Relaxed structures: I4/mmm TiGa3(001) on I4/mmm TiH2(101)

3 cells of TiGa3(001) on 5 of TiH2(101), with [110] along [10-1]; the film is strained by +0.4% and −1.0% in the plane and +0.4% along its normal. The learned potential PET-MAD placed the film on the substrate, for up to three pairs of terminations. DFT then relaxed up to 6 Å on each side of the interface, with the rest of the substrate held and the rest of the film rigid, and the same atoms of each slab alone.

The interface (27 Ga, 40 H and 29 Ti atoms), relaxed in r2SCAN+rVV10:
96
Lattice="-4.4861 2.7287 0 -6.3926 -5.4575 0 0 0 35.84" pbc="T T F"
H -5.881 -3.914 7.088
H -7.294 -1.185 7.088
H -4.221 -1.185 7.088
H -5.634 1.544 7.088
H -2.561 1.544 7.088
Ti -7.388 -2.997 7.873
Ti -4.315 -2.997 7.873
Ti -5.728 -0.268 7.873
Ti -2.655 -0.268 7.873
Ti -4.069 2.461 7.873
H -8.922 -2.065 8.464
H -5.849 -2.065 8.464
H -2.776 -2.065 8.464
H -4.189 0.664 8.464
H -1.116 0.664 8.464
H -7.453 -2.953 9.715
H -4.38 -2.953 9.715
H -5.793 -0.225 9.715
H -2.72 -0.225 9.715
H -4.134 2.504 9.715
Ti -8.987 -2.017 10.371
Ti -5.914 -2.017 10.371
Ti -2.841 -2.017 10.371
Ti -4.254 0.712 10.371
Ti -1.181 0.712 10.371
H -6.033 -3.814 10.986
H -7.446 -1.086 10.986
H -4.373 -1.086 10.986
H -1.301 -1.086 10.986
H -2.714 1.643 10.986
H -7.649 -4.677 12.269
H -2.926 -1.958 12.27
H -9.067 -1.95 12.271
H -6.002 -1.949 12.272
H -4.339 0.766 12.27
Ti -9.196 -3.742 12.884
Ti -6.107 -3.737 12.898
Ti -7.545 -1.008 12.909
Ti -4.461 -1.031 12.9
Ti -1.391 -1.014 12.884
H -10.716 -2.817 13.525
H -7.633 -2.822 13.548
H -2.911 -0.089 13.524
H -4.561 -2.822 13.59
H -5.974 -0.094 13.55
H -9.215 -3.681 14.775
H -6.105 -3.726 14.828
H -7.55 -0.998 14.844
H -4.465 -1.027 14.828
H -1.447 -1.013 14.775
Ti -7.665 -2.784 15.466
Ti -6.018 -0.07 15.47
Ti -2.911 0.003 15.459
Ti -4.394 2.611 15.46
Ti -4.547 -2.824 15.555
H -7.755 -4.575 15.828
H -4.469 0.831 15.824
H -9.224 -2.034 16.219
H -6.071 -1.895 16.156
H -2.912 -1.758 16.221
Ga -7.265 -4.335 17.745
Ga -4.445 0.303 17.742
Ti -9.435 -2.88 17.966
Ti -5.899 -1.987 18.004
Ti -2.25 -1.174 17.963
Ga -8.121 -0.64 18.051
Ga -5.513 -3.814 20.107
Ga -4.099 -1.497 20.109
Ga -6.327 -0.166 20.145
Ga -2.607 0.704 20.083
Ga -4.868 2.038 20.096
Ga -7.718 -2.443 20.151
Ti -7.259 -4.279 22.303
Ga -9.503 -2.915 22.296
Ga -5.891 -1.992 22.311
Ga -2.245 -1.09 22.292
Ti -8.137 -0.624 22.308
Ti -4.487 0.27 22.303
Ga -5.453 -3.814 24.494
Ga -7.698 -2.451 24.494
Ga -4.072 -1.541 24.494
Ga -6.313 -0.176 24.494
Ga -2.687 0.734 24.494
Ga -4.931 2.097 24.494
Ti -9.508 -2.909 26.597
Ti -5.882 -1.999 26.597
Ti -2.256 -1.09 26.597
Ga -7.263 -4.271 26.712
Ga -8.123 -0.633 26.712
Ga -4.496 0.277 26.712
Ga -5.452 -3.81 28.84
Ga -6.312 -0.172 28.84
Ga -2.686 0.738 28.84
Ga -7.696 -2.447 28.85
Ga -4.07 -1.537 28.85
Ga -4.929 2.101 28.85

The strained slab of I4/mmm TiGa3(001) alone (27 Ga and 9 Ti atoms), relaxed in r2SCAN+rVV10:
36
Lattice="-4.4861 2.7287 0 -6.3926 -5.4575 0 0 0 25.6" pbc="T T F"
Ga -7.267 -4.271 7.24
Ga -8.127 -0.632 7.24
Ga -4.5 0.277 7.24
Ti -9.51 -2.905 7.584
Ti -5.884 -1.996 7.584
Ti -2.257 -1.087 7.584
Ga -5.453 -3.814 9.644
Ga -7.697 -2.45 9.648
Ga -4.07 -1.54 9.648
Ga -6.313 -0.176 9.645
Ga -2.686 0.734 9.644
Ga -4.93 2.098 9.648
Ga -9.51 -2.905 11.815
Ga -5.884 -1.996 11.816
Ga -2.258 -1.086 11.815
Ti -7.267 -4.27 11.89
Ti -8.127 -0.631 11.891
Ti -4.501 0.278 11.891
Ga -5.454 -3.813 14.062
Ga -7.699 -2.449 14.063
Ga -4.073 -1.54 14.063
Ga -6.314 -0.175 14.062
Ga -2.688 0.735 14.062
Ga -4.933 2.098 14.063
Ti -9.509 -2.908 16.166
Ti -5.883 -1.998 16.166
Ti -2.257 -1.088 16.166
Ga -7.264 -4.27 16.281
Ga -8.124 -0.631 16.281
Ga -4.497 0.278 16.281
Ga -5.454 -3.809 18.408
Ga -7.697 -2.446 18.419
Ga -4.071 -1.536 18.419
Ga -6.313 -0.171 18.408
Ga -2.687 0.739 18.408
Ga -4.931 2.102 18.419

The interface (27 Ga, 40 H and 29 Ti atoms), relaxed in r2SCAN+rVV10:
96
Lattice="-4.4861 2.7287 0 -6.3926 -5.4575 0 0 0 35.84" pbc="T T F"
H -5.881 -3.914 6.987
H -7.294 -1.185 6.987
H -4.221 -1.185 6.987
H -5.634 1.544 6.987
H -2.561 1.544 6.987
Ti -7.388 -2.997 7.771
Ti -4.315 -2.997 7.771
Ti -5.728 -0.268 7.771
Ti -2.655 -0.268 7.771
Ti -4.069 2.461 7.771
H -8.922 -2.065 8.362
H -5.849 -2.065 8.362
H -2.776 -2.065 8.362
H -4.189 0.664 8.362
H -1.116 0.664 8.362
H -7.453 -2.953 9.613
H -4.38 -2.953 9.613
H -5.793 -0.225 9.613
H -2.72 -0.225 9.613
H -4.134 2.504 9.613
Ti -8.987 -2.017 10.269
Ti -5.914 -2.017 10.269
Ti -2.841 -2.017 10.269
Ti -4.254 0.712 10.269
Ti -1.181 0.712 10.269
H -6.033 -3.814 10.884
H -7.446 -1.086 10.884
H -4.373 -1.086 10.884
H -1.301 -1.086 10.884
H -2.714 1.643 10.884
H -7.641 -4.681 12.174
H -9.058 -1.973 12.172
H -5.983 -1.965 12.166
H -2.904 -1.96 12.172
H -4.334 0.756 12.175
Ti -6.085 -3.758 12.806
Ti -7.535 -1.019 12.779
Ti -4.433 -1.046 12.806
Ti -1.377 -1.005 12.799
Ti -2.807 1.693 12.799
H -7.623 -2.837 13.39
H -5.958 -0.104 13.39
H -10.696 -2.834 13.474
H -4.541 -2.839 13.507
H -2.889 -0.103 13.476
H -6.068 -3.764 14.703
H -4.415 -1.054 14.703
H -7.542 -1.008 14.701
H -1.368 -1.001 14.707
H -2.806 1.689 14.707
Ti -7.594 -2.832 15.265
Ti -5.941 -0.123 15.264
Ti -10.692 -2.817 15.472
Ti -2.899 -0.106 15.472
Ti -4.544 -2.833 15.56
H -7.739 -4.598 15.846
H -9.09 -1.937 15.819
H -6.09 -1.892 15.8
H -2.938 -1.938 15.832
H -4.444 0.818 15.847
Ga -6.284 -3.485 17.694
Ga -4.761 -0.984 17.692
Ga -8.414 -2.02 17.801
Ga -1.193 -0.281 17.831
Ga -7.04 0.239 17.804
Ga -3.358 1.211 17.83
Ti -4.406 -2.912 19.778
Ti -7.992 -3.826 19.903
Ga -10.26 -2.487 19.95
Ga -6.634 -1.558 19.914
Ti -5.248 0.692 19.902
Ga -2.993 -0.638 19.951
Ga -6.203 -3.374 22.059
Ga -8.442 -2.008 22.056
Ga -4.822 -1.105 22.054
Ga -1.196 -0.195 22.076
Ga -7.062 0.258 22.063
Ga -3.437 1.173 22.078
Ti -10.26 -2.467 24.208
Ti -6.633 -1.557 24.208
Ti -3.007 -0.648 24.208
Ga -8.016 -3.831 24.325
Ga -4.389 -2.922 24.325
Ga -5.249 0.717 24.325
Ga -6.201 -3.375 26.431
Ga -8.441 -2.009 26.431
Ga -4.815 -1.1 26.431
Ga -1.189 -0.19 26.431
Ga -7.061 0.263 26.431
Ga -3.435 1.173 26.431
Ti -8.017 -3.834 28.553
Ti -4.391 -2.924 28.553
Ti -5.25 0.714 28.553
Ga -10.258 -2.47 28.973
Ga -6.632 -1.56 28.973
Ga -3.006 -0.651 28.973

The strained slab of I4/mmm TiGa3(001) alone (27 Ga and 9 Ti atoms), relaxed in r2SCAN+rVV10:
36
Lattice="-4.4861 2.7287 0 -6.3926 -5.4575 0 0 0 25.6" pbc="T T F"
Ga -6.19 -3.383 7.185
Ga -8.434 -2.019 7.152
Ga -4.809 -1.11 7.15
Ga -1.178 -0.2 7.151
Ga -7.05 0.257 7.185
Ga -3.423 1.162 7.184
Ti -8.003 -3.839 9.345
Ti -4.377 -2.93 9.345
Ga -10.246 -2.475 9.329
Ga -6.62 -1.565 9.33
Ga -2.994 -0.655 9.329
Ti -5.237 0.709 9.345
Ga -6.19 -3.384 11.507
Ga -8.433 -2.02 11.52
Ga -4.806 -1.11 11.52
Ga -1.181 -0.201 11.52
Ga -7.05 0.254 11.507
Ga -3.423 1.164 11.507
Ti -10.246 -2.475 13.667
Ti -6.62 -1.565 13.667
Ti -2.994 -0.656 13.667
Ga -8.003 -3.839 13.784
Ga -4.376 -2.929 13.784
Ga -5.236 0.709 13.784
Ga -6.188 -3.383 15.89
Ga -8.428 -2.017 15.89
Ga -4.802 -1.108 15.89
Ga -1.176 -0.198 15.89
Ga -7.048 0.255 15.89
Ga -3.422 1.165 15.89
Ti -8.004 -3.842 18.011
Ti -4.377 -2.932 18.011
Ti -5.237 0.706 18.011
Ga -10.245 -2.478 18.431
Ga -6.619 -1.568 18.431
Ga -2.992 -0.659 18.431
